Relaxed structures: P63mc ZnO(10-10) on Imma Zn2SnO4(101) [spinel (111)]

4 cells of ZnO(10-10) on 2 of Zn2SnO4(101), with [1-213] along [1-1-1]; the film is strained by +1.2% and −3.5% in the plane and +1.5% along its normal. The learned potential PET-MAD placed the film on the substrate, for up to three pairs of terminations. DFT then relaxed up to 6 Å on each side of the interface, with the rest of the substrate held and the rest of the film rigid, and the same atoms of each slab alone.

The strained slab of P63mc ZnO(10-10) alone (64 O and 64 Zn atoms), relaxed in r2SCAN+rVV10:
128
Lattice="-2.939 5.3651 0 -9.2958 -5.3651 0 0 0 34.56" pbc="T T F"
O -10.207 -3.027 6.849
O -8.617 -0.345 6.849
O -2.501 -0.344 6.849
O -7.029 2.337 6.849
Zn -8.664 -3.939 7.205
Zn -7.074 -1.256 7.205
Zn -5.485 1.426 7.205
Zn -3.897 4.109 7.205
Zn -9.965 -1.357 7.729
Zn -3.848 -1.358 7.729
Zn -8.377 1.325 7.73
Zn -2.259 1.325 7.729
O -7.119 -3.042 7.874
O -11.647 -0.36 7.874
O -5.529 -0.36 7.873
O -3.939 2.324 7.874
O -9.39 -1.702 9.662
O -3.272 -1.702 9.662
O -7.801 0.98 9.663
O -1.683 0.98 9.662
Zn -7.709 -2.698 9.756
Zn -6.119 -0.015 9.755
Zn -4.53 2.668 9.756
Zn -2.941 5.35 9.756
O -7.907 -4.392 10.694
Zn -10.737 -2.717 10.652
O -6.317 -1.709 10.695
Zn -9.149 -0.035 10.653
Zn -3.031 -0.034 10.652
O -4.728 0.973 10.695
Zn -7.559 2.648 10.652
O -3.138 3.657 10.695
Zn -8.489 -4.048 12.527
O -10.187 -3.046 12.518
Zn -6.899 -1.366 12.527
O -8.598 -0.363 12.518
O -2.481 -0.363 12.518
Zn -5.31 1.317 12.527
O -7.009 2.319 12.518
Zn -3.721 4 12.527
O -7.129 -3.045 13.52
Zn -9.959 -1.367 13.512
Zn -3.842 -1.367 13.512
O -11.657 -0.363 13.52
O -5.54 -0.363 13.52
Zn -8.37 1.316 13.512
Zn -2.252 1.316 13.512
O -3.95 2.32 13.52
Zn -7.694 -2.707 15.368
O -9.393 -1.705 15.359
O -3.275 -1.705 15.359
Zn -6.105 -0.024 15.368
O -7.803 0.978 15.359
O -1.686 0.978 15.359
Zn -4.516 2.658 15.368
Zn -2.926 5.341 15.368
O -7.923 -4.386 16.362
O -6.334 -1.704 16.362
Zn -9.164 -0.025 16.353
Zn -3.047 -0.025 16.353
O -4.745 0.979 16.362
Zn -7.575 2.657 16.353
Zn -1.458 2.657 16.353
O -3.156 3.661 16.362
Zn -8.489 -4.048 18.21
O -10.187 -3.046 18.2
Zn -6.899 -1.366 18.21
O -8.598 -0.363 18.2
O -2.481 -0.363 18.2
Zn -5.31 1.317 18.21
O -7.009 2.319 18.2
Zn -3.721 4 18.21
O -7.129 -3.045 19.203
Zn -9.959 -1.367 19.195
Zn -3.842 -1.367 19.195
O -11.657 -0.363 19.203
O -5.54 -0.363 19.203
Zn -8.37 1.316 19.195
Zn -2.252 1.316 19.195
O -3.95 2.32 19.203
O -9.393 -1.705 21.042
O -3.275 -1.705 21.042
O -7.803 0.978 21.042
O -1.686 0.978 21.042
Zn -7.694 -2.707 21.051
Zn -6.105 -0.024 21.051
Zn -4.516 2.658 21.051
Zn -2.926 5.341 21.051
O -7.923 -4.386 22.044
O -6.334 -1.704 22.044
Zn -9.164 -0.025 22.036
Zn -3.047 -0.025 22.036
O -4.745 0.979 22.044
Zn -7.575 2.657 22.036
Zn -1.458 2.657 22.036
O -3.156 3.661 22.044
Zn -8.473 -4.061 23.911
O -10.172 -3.055 23.868
Zn -6.884 -1.378 23.911
O -8.583 -0.373 23.868
O -2.466 -0.373 23.868
Zn -5.295 1.304 23.911
O -6.994 2.31 23.868
Zn -3.706 3.987 23.911
Zn -9.973 -1.361 24.808
Zn -3.856 -1.361 24.808
Zn -8.384 1.322 24.808
Zn -2.267 1.322 24.808
O -7.127 -3.047 24.899
O -11.655 -0.365 24.899
O -5.538 -0.365 24.899
O -3.949 2.318 24.899
O -9.385 -1.712 26.69
O -3.268 -1.712 26.69
O -7.796 0.97 26.69
O -1.679 0.97 26.69
Zn -7.704 -2.709 26.833
Zn -6.115 -0.027 26.833
Zn -4.526 2.656 26.833
Zn -2.936 5.338 26.833
Zn -4.813 -2.608 27.36
Zn -9.341 0.075 27.36
Zn -3.224 0.075 27.36
Zn -1.635 2.757 27.36
O -7.946 -4.378 27.711
O -6.357 -1.696 27.711
O -4.768 0.987 27.711
O -3.178 3.669 27.711
